Relaxed structures: AuMg on amorphous ZrO2

The learned potential PET-MAD made the oxide and the electrode by melting and quenching. DFT then relaxed the atoms toward forces of 0.1 eV/Å.

A periodic stack of oxide and electrode (Au30Mg30O84Zr42), relaxed in r2SCAN:
186
Lattice="10.5 0 0 0 10.5 0 0 0 26.0028" pbc="T T T"
Zr 6.432 8.469 0.143
Zr 7.75 1.8 0.345
Zr 4.03 0.051 0.412
O 10.404 5.302 0.574
O 6.666 0.068 0.825
Zr 3.628 3.302 0.795
O 7.163 3.796 0.939
O 5.768 6.602 1.11
Zr 9.592 6.955 1.129
O 4.667 8.806 1.246
O 2.213 10.103 1.219
O 1.717 2.596 1.375
O 9.57 2.677 1.422
O 7.958 8.4 1.565
O 4.447 1.606 1.846
O 2.144 7.363 1.882
O 10.358 10.448 1.914
O 3.879 4.811 2.102
Zr 4.07 7.121 2.314
O 7.517 1.687 2.55
O 8.485 5.725 2.493
Zr 8.247 10.151 2.498
Zr 0.645 1.883 2.868
Zr 8.086 3.705 2.856
Zr 1.432 8.928 2.887
O 10.116 7.777 3.046
Zr 5.617 1.3 3.595
O 3.436 8.737 3.609
O 5.973 3.447 3.828
O 6.533 10.012 3.773
O 9.904 3.203 3.868
O 1.421 0.304 4.003
O 2.342 2.938 4.024
O 5.077 6.332 4.043
Zr 3.923 4.442 4.12
Zr 8.863 6.629 4.277
O 9.111 10.466 4.382
O 2.538 5.766 4.501
O 8.041 4.665 4.806
O 4.07 0.827 4.889
O 7.514 7.809 5.146
O 1.319 8.514 5.275
O 6.808 1.53 5.401
O 10.302 5.933 5.454
Zr 3.451 9.427 5.483
Zr 0.223 10.337 5.73
Zr 2.603 2.146 5.845
Zr 5.681 7.113 5.826
Zr 7.406 10.079 5.759
O 4.265 3.33 5.863
Zr 6.611 3.504 5.943
Zr 10.042 3.813 5.853
O 0.416 1.883 5.951
Zr 1.738 6.5 6.1
O 3.672 7.484 6.221
O 5.478 9.228 6.314
O 1.461 4.199 6.604
O 5.797 5.276 6.64
O 2.246 0.118 6.71
O 9.18 9.533 6.699
O 8.426 3.46 7.003
Mg 4.96 5.51 8.449
Mg 8.942 9.028 8.531
Mg 5.686 9.206 8.481
Au 7.211 0.921 8.581
Mg 1.525 4.374 8.608
Mg 2.062 10.271 8.675
Au 9.963 6.287 8.817
Mg 8.381 4.002 8.911
Au 2.361 6.91 8.859
Au 7.22 6.932 8.922
Au 9.997 0.92 9.72
Au 2.12 2.09 9.926
Mg 4.938 2.052 9.899
Au 0.562 8.619 10.163
Au 3.624 4.438 10.333
Au 3.647 9.103 10.492
Au 10.312 3.583 10.842
Au 6.467 4.622 10.843
Au 6.083 10.267 11.052
Mg 7.834 1.991 11.176
Mg 5.817 7.366 11.201
Mg 8.857 6.219 11.369
Mg 8.768 9.553 11.479
Mg 2.442 6.915 11.732
Mg 1.308 0.128 11.822
Mg 2.111 3.16 12.445
Au 5.628 2.588 12.791
Mg 4.199 0.277 12.891
Au 0.187 8.2 12.909
Au 8.473 3.893 13.017
Au 4.058 4.963 13.001
Au 0.465 5.404 12.961
Au 7.542 7.986 13.368
Au 7.351 0.348 13.459
Au 4.559 7.893 13.528
Mg 6.478 5.503 13.917
Au 1.798 1.169 14.29
Mg 9.706 10.174 14.613
Mg 0.081 3.231 14.732
Mg 2.305 9.027 14.671
Mg 2.474 5.906 14.816
Mg 9.549 6.824 14.876
Mg 3.757 3.001 15.051
Mg 7.16 2.255 15.214
Mg 6.161 9.334 15.462
Au 8.378 4.533 15.781
Au 4.112 7.521 16.321
Au 6.777 6.853 16.388
Au 0.611 5.076 16.6
Au 1.385 10.463 16.839
Au 5.154 1.608 16.918
Au 9.597 8.837 16.986
Mg 5.915 4.378 17.242
Au 7.548 0.185 17.297
Au 3.209 4.896 17.559
Mg 1.555 7.574 17.555
Mg 8.988 6.311 17.663
Mg 3.79 9.752 17.67
Mg 2.555 2.283 18.172
Mg 5.766 7.678 18.926
O 6.159 4.003 19.149
O 1.061 3.019 19.298
O 9.659 6.125 19.435
O 1.772 7.151 19.486
Zr 0.99 5.136 19.617
O 4.116 9.011 19.571
O 7.491 8.297 19.738
O 8.437 1.932 19.785
O 3.848 2.16 19.911
Zr 4.258 4.146 20.079
Zr 8.274 10.197 20.148
O 10.375 0.25 20.171
O 5.151 6.387 20.481
Zr 10.302 2.272 20.606
Zr 7.276 3.383 20.618
Zr 4.331 0.301 20.679
O 6.326 0.198 20.833
Zr 3.279 7.322 20.802
O 2.647 5.16 20.865
Zr 8.631 7.042 20.858
O 10.302 4.288 21.197
O 9.648 8.679 21.229
O 7.678 5.251 21.394
O 2.569 0.306 21.713
O 5.591 3.566 21.76
Zr 0.753 9.784 21.788
O 8.603 2.727 22.225
O 2.085 8.235 22.206
O 4.747 8.862 22.228
O 8.25 0.081 22.329
O 0.504 1.456 22.418
O 7.278 7.794 22.478
Zr 5.986 6.284 22.583
O 3.892 6.344 22.729
O 4.75 1.055 22.772
O 9.532 6.543 22.839
Zr 6.302 10.055 23.039
Zr 9.171 4.525 23.062
O 3.269 3.28 23.173
Zr 2.549 1.407 23.516
Zr 9.263 1.256 23.65
Zr 5.366 2.848 23.72
O 10.402 9.755 23.68
O 0.542 4.509 23.844
O 6.937 4.764 23.777
Zr 2.429 5.155 23.834
Zr 3.615 8.226 23.916
Zr 9.067 8.106 24.016
O 6.889 1.563 24.31
O 5.565 7.057 24.524
O 7.542 9.247 24.548
O 2.537 10.001 24.642
O 9.085 3.129 24.754
O 2.49 6.885 24.806
O 5.047 9.598 24.815
O 0.974 1.615 24.89
O 3.937 1.778 25.214
O 4.936 4.139 25.327
O 8.148 6.773 25.507
O 9.213 0.587 25.601
O 2.32 4.221 25.6
Zr 6.54 5.353 25.785
O 10.303 8.325 25.767
Zr 0.633 10.22 25.826
Zr 0.347 3.515 25.903

A periodic stack of oxide and electrode (Au30Mg30O84Zr42), relaxed in r2SCAN:
186
Lattice="10.5 0 0 0 10.5 0 0 0 26.3052" pbc="T T T"
O 3.65 3.188 0.027
Zr 3.01 8.575 0.033
Zr 5.983 6.319 0.088
Zr 7.547 2.459 0.201
O 0.299 0.953 0.469
O 3.954 6.477 0.612
Zr 1.793 2.326 0.764
O 8.079 0.64 0.932
O 5.628 1.685 0.856
O 6.215 4.402 0.993
O 1.689 7.242 1.215
O 6.152 8.898 1.176
O 7.669 6.634 1.36
O 1.946 4.215 1.706
O 9.018 8.985 1.714
Zr 4.657 3.498 1.877
Zr 4.911 0.024 2.046
O 3.191 1.39 1.98
O 3.579 8.901 2.122
Zr 9.661 0.627 2.211
O 8.182 2.818 2.171
Zr 8.432 4.879 2.197
O 10.303 5.68 2.354
Zr 0.065 7.771 2.542
O 0.696 2.056 2.686
Zr 3.495 6.94 2.848
O 5.549 6.933 2.92
Zr 7.169 8.161 2.882
O 0.675 9.865 2.88
O 4.074 4.898 3.202
O 6.515 10.11 3.302
O 5.571 2.515 3.443
Zr 0.927 4.05 3.629
Zr 2.092 0.671 3.756
O 7.102 4.782 3.845
O 1.614 7.54 3.843
O 8.947 7.575 3.89
O 9.5 3.878 4.017
O 8.97 1.076 4.066
O 4.085 0.215 4.186
O 2.465 2.64 4.34
Zr 7.784 2.727 4.393
Zr 5.725 5.94 4.897
O 3.84 6.938 4.94
O 6.508 8.019 4.931
Zr 4.338 2.637 5.134
O 1.492 5.086 5.231
Zr 5.983 10.094 5.304
O 1.201 0.303 5.6
Zr 1.862 6.951 5.734
O 6.191 1.59 5.763
O 8.109 9.818 5.813
O 4.857 4.389 6
Zr 8.418 7.728 5.982
Zr 9.657 0.619 6.098
O 8.708 2.384 6.27
O 10.401 7.399 6.329
O 7.285 6.099 6.387
O 3.611 1.602 6.684
O 4.847 9.827 6.936
O 2.224 8.365 7.3
Zr 2.548 0.004 7.404
Mg 5.385 1.276 7.81
Mg 4.35 4.553 7.946
Mg 0.22 8.21 8.141
Mg 8.524 2.619 8.262
Mg 5.59 8.635 8.316
Mg 7.445 5.985 8.381
Au 0.003 0.397 8.718
Au 8.171 8.916 8.671
Mg 0.974 3.101 9.101
Mg 2.961 7.766 9.155
Au 3.482 2.399 9.475
Au 6.207 3.464 9.559
Au 5.152 6.351 9.682
Au 9.373 4.674 9.767
Au 7.18 0.776 9.94
Au 4.059 10.235 9.964
Au 1.01 8.754 10.585
Au 9.127 7.192 10.892
Au 9.482 2.088 11.04
Mg 1.707 0.881 11.077
Mg 3.552 4.438 11.178
Mg 6.269 8.761 11.222
Mg 9.195 9.99 11.384
Mg 7.103 5.46 11.465
Mg 5.227 1.407 11.691
Au 1.048 3.702 11.873
Mg 1.056 6.428 11.984
Mg 3.317 8.874 12.088
Au 4.81 6.641 12.471
Au 5.497 3.879 12.946
Mg 7.921 2.565 13.135
Au 9.358 5.166 13.094
Au 3.004 2.253 13.211
Au 0.702 9.339 13.336
Au 7.148 10.325 13.313
Mg 8.534 7.858 13.455
Mg 0.352 1.525 13.795
Au 2.58 7.329 14.123
Au 3.468 10.281 14.506
Mg 5.434 8.39 14.634
Mg 5.344 1.984 14.733
Mg 3.456 4.73 14.72
Mg 7.045 5.107 14.776
Au 9.362 3.574 15.38
Mg 0.007 6.33 15.354
Au 9.55 9.27 15.631
Au 7.743 1.29 15.702
Au 7.574 7.37 16.059
Mg 1.617 9.175 16.215
Mg 2.852 1.79 16.403
Au 0.255 1.162 16.505
Au 1.302 3.976 16.624
Au 2.436 6.499 16.719
Au 5.264 0.309 16.785
Au 4.839 3.729 17.147
Mg 7.545 3.399 17.457
Mg 5.466 6.339 17.459
Mg 7.705 9.663 17.527
Au 3.961 8.673 17.716
Zr 5.986 1.214 19.231
Mg 2.677 6.748 19.311
O 7.4 2.746 19.359
O 7.582 10.388 19.375
O 5.043 6.362 19.457
O 2.653 4.838 19.976
Zr 4.598 4.477 20.125
O 4.61 2.416 20.247
O 0.936 6.842 20.3
Zr 5.188 8.258 20.365
O 10.441 10.005 20.383
O 10.343 2.95 20.554
O 7.29 7.935 20.558
O 5.104 10.33 20.592
Zr 0.76 4.811 20.834
O 9.166 5.204 20.816
Zr 8.521 9.673 21.007
Zr 8.288 3.234 21.092
O 3.292 7.781 21.1
O 2.349 -0.001 21.291
Zr 1.234 8.616 21.307
O 6.657 4.819 21.41
Zr 0.599 1.232 21.552
Zr 3.928 1.177 21.785
O 8.877 1.197 21.791
O 2.277 2.522 21.788
Zr 8.004 6.471 21.797
O 9.551 7.99 21.958
O 6.465 2.215 22.095
O 4.217 4.961 22.181
O 5.479 7.577 22.416
O 7.298 9.8 22.691
O 0.746 4.647 22.816
Zr 3.545 6.704 23.043
O 1.615 7.482 23.028
O 0.431 9.916 22.972
O 8.262 3.695 23.206
Zr 5.847 3.989 23.229
O 0.449 2.032 23.438
O 4.525 0.168 23.495
Zr 7.577 1.23 23.506
O 4.136 2.706 23.521
Zr 2.148 3.313 23.746
O 8.851 6.306 23.692
Zr 5.723 9.016 23.876
Zr 10.353 7.839 24.026
Zr 9.637 4.545 24.523
O 2.821 5.297 24.481
O 5.869 5.398 24.625
O 4.028 7.953 24.615
Zr 0.352 0.448 24.782
O 6.343 2.567 24.763
O 8.897 1.666 24.976
O 9.347 9.316 24.998
O 6.604 0.052 25.063
O 2.298 1.471 25.091
O 6.803 7.864 25.181
Zr 4.529 1.473 25.284
O 0.274 6.263 25.337
O 1.393 9.104 25.374
O 0.929 3.736 25.541
O 8.682 4.25 26.281
Zr 1.921 5.479 26.301
Zr 7.791 9.345 26.3
O 4.101 10.245 26.301

A periodic stack of oxide and electrode (Au30Mg30O84Zr42), relaxed in r2SCAN:
186
Lattice="10.5 0 0 0 10.5 0 0 0 25.6548" pbc="T T T"
O 4.915 2.663 0.118
Zr 7.484 5.888 0.343
Zr 9.311 9.176 0.32
Zr 4.013 7.554 0.404
O 5.295 9.22 0.513
O 3.006 0.604 0.631
Zr 10.285 4.135 0.63
O 8.878 2.484 0.787
O 1.546 2.847 0.867
O 2.273 8.399 1.026
O 5.606 6.47 1.078
O 0.403 0.096 1.202
Zr 6.799 2.438 1.207
O 7.792 7.905 1.185
O 1.242 5.294 1.292
O 6.763 4.412 1.7
O 10.281 7.99 1.678
O 3.664 4.205 1.88
O 8.944 5.503 1.894
O 8.346 10.323 1.877
O 5.628 0.963 1.969
Zr 2.262 10.055 2.235
Zr 6.458 9.523 2.262
Zr 1.454 6.896 2.419
Zr 9.761 1.333 2.563
O 3.649 7.014 2.551
Zr 5.024 5.359 2.735
O 10.247 3.389 2.756
Zr 1.998 3.429 3.03
O 7.818 2.181 3.14
Zr 8.78 7.383 3.084
O 4.203 9.694 3.183
O 1.437 1.218 3.278
Zr 8.237 4.219 3.439
O 6.659 8.021 3.621
O 1.817 8.703 3.798
O 3.713 2.667 3.944
O 6.152 4.121 3.944
O 2.118 5.244 3.887
O 0.088 6.78 3.874
O 6.678 0.038 4.261
Zr 4.692 1 4.289
O 8.171 5.921 4.463
Zr 3.827 7.877 4.542
O 9.697 1.098 4.574
O 4.703 6.028 4.709
O 9.013 8.594 4.752
O 1.213 3.23 5.175
Zr 7.8 1.516 5.277
O 3.155 0.42 5.48
Zr 1.239 1.195 5.471
O 8.421 3.514 5.463
Zr 0.462 8.033 5.506
Zr 7.118 8.765 5.623
O 5.804 2.079 5.69
Zr 5.207 4.116 5.735
O 2.356 7.157 5.759
Zr 1.725 5.073 5.921
O 4.999 8.869 5.894
O 0.447 9.939 6.119
O 10.396 6.07 6.353
Zr 8.469 5.342 6.53
O 3.43 4.255 6.665
O 7.828 10.476 6.732
O 7.576 7.254 6.837
O 6.42 4.932 6.981
Mg 3.751 10.022 7.169
Mg 9.791 0.037 7.683
Mg 6.443 6.474 8.331
Au 1.669 1.434 8.354
Mg 6.887 0.167 8.645
Mg 3.455 3.852 8.63
Au 1.372 8.919 8.72
Au 2.035 6.123 8.779
Au 4.47 1.281 9.048
Au 8.64 4.589 9.281
Mg 10.125 6.896 9.541
Mg 3.832 8.164 9.564
Mg 0.6 3.573 9.835
Au 8.839 1.772 9.916
Au 9.097 9.468 9.943
Mg 6.326 3.173 10.156
Au 6.364 8.521 10.272
Au 4.924 5.807 10.411
Au 3.698 3.171 11.206
Mg 7.584 6.317 11.244
Au 2.061 8.646 11.534
Mg 3.729 0.465 11.56
Mg 2.396 5.693 11.564
Mg 0.217 0.243 11.786
Mg 7.408 0.018 11.918
Au 10.183 5.195 11.921
Au 9.821 7.9 12.171
Mg 8.643 3.095 12.433
Au 1.238 2.812 12.521
Mg 4.475 7.791 12.491
Au 5.986 2.183 12.718
Mg 5.453 4.795 12.81
Au 6.959 8.051 13.392
Au 2.175 0.113 13.838
Au 5.165 10.268 13.844
Au 9.193 10.011 13.988
Mg 1.28 7.939 14.079
Mg 3.545 2.669 14.176
Au 3.313 5.753 14.166
Mg 8.663 6.215 14.18
Mg 0.813 4.75 14.413
Mg 0.127 1.638 14.748
Mg 7.376 1.306 15.036
Au 3.812 8.261 15.161
Au 8.841 3.732 15.306
Au 5.967 3.856 15.326
Mg 5.839 6.548 15.472
Au 7.872 8.369 16.134
Au 10.27 6.986 16.216
Au 2.812 4.394 16.511
Au 4.903 1.644 16.603
Au 2.685 10.24 16.657
Mg 5.38 9.405 16.967
Mg 2.276 7.232 17.124
Mg 10.347 9.681 17.121
Mg 0.206 4.57 17.348
Au 9.835 1.952 17.356
Mg 2.006 2.077 17.406
Au 7.664 0.275 17.494
Mg 7.336 3.24 17.758
O 8.106 5.076 18.834
O 4.761 9.165 18.912
O 2.351 7.456 19.109
O 0.188 9.584 19.056
O 2.938 2.345 19.282
O 0.662 4.744 19.314
O 4.284 5.543 19.344
Zr 3.87 0.534 19.373
Zr 2.663 4.303 19.468
O 6.273 3.28 19.588
O 6.293 7.349 19.619
Zr 6.356 5.343 19.841
Zr 10.145 0.898 20.06
Zr 4.153 7.504 20.102
Zr 6.646 9.326 20.068
O 8.205 0.196 20.202
O 8.983 2.777 20.216
O 5.619 0.671 20.429
Zr 9.427 4.825 20.357
Zr 0.921 8.28 20.352
O 2.747 10.008 20.673
Zr 7.204 1.986 20.853
O 10.188 6.824 21.191
O 0.857 2.005 21.304
O 2.554 4.537 21.527
O 7.551 5.218 21.457
O 5.078 8.764 21.538
O 0.145 9.745 21.574
O 5.041 6.028 21.783
O 2.583 7.618 21.772
O 7.607 8.72 21.901
O 9.913 4.411 22.337
O 8.613 1.141 22.476
Zr 1.194 3.382 22.611
Zr 3.264 9.491 22.613
O 6.821 2.825 22.656
Zr 9.149 9.715 22.887
Zr 6.324 4.749 23.103
Zr 3.359 6.003 23.059
Zr 10.206 6.292 23.298
Zr 6.206 8.459 23.385
O 4.93 10.316 23.587
O 4.449 4.365 23.698
O 1.423 5.466 23.652
O 2.006 10.33 23.849
O 4.099 7.877 23.916
O 2.444 2.562 24.072
O 6.737 6.574 24.117
O 10.056 8.188 24.083
Zr 8.365 2.213 24.163
O 10.413 2.879 24.418
O 7.688 9.24 24.445
O 9.736 0.351 24.635
O 7.334 4.041 24.832
O 9.408 5.601 25.029
Zr 1.183 1.156 25.109
O 6.924 1.225 25.203
O 3.323 5.866 25.249
Zr 4.859 0.625 25.419
Zr 3.325 3.82 25.507
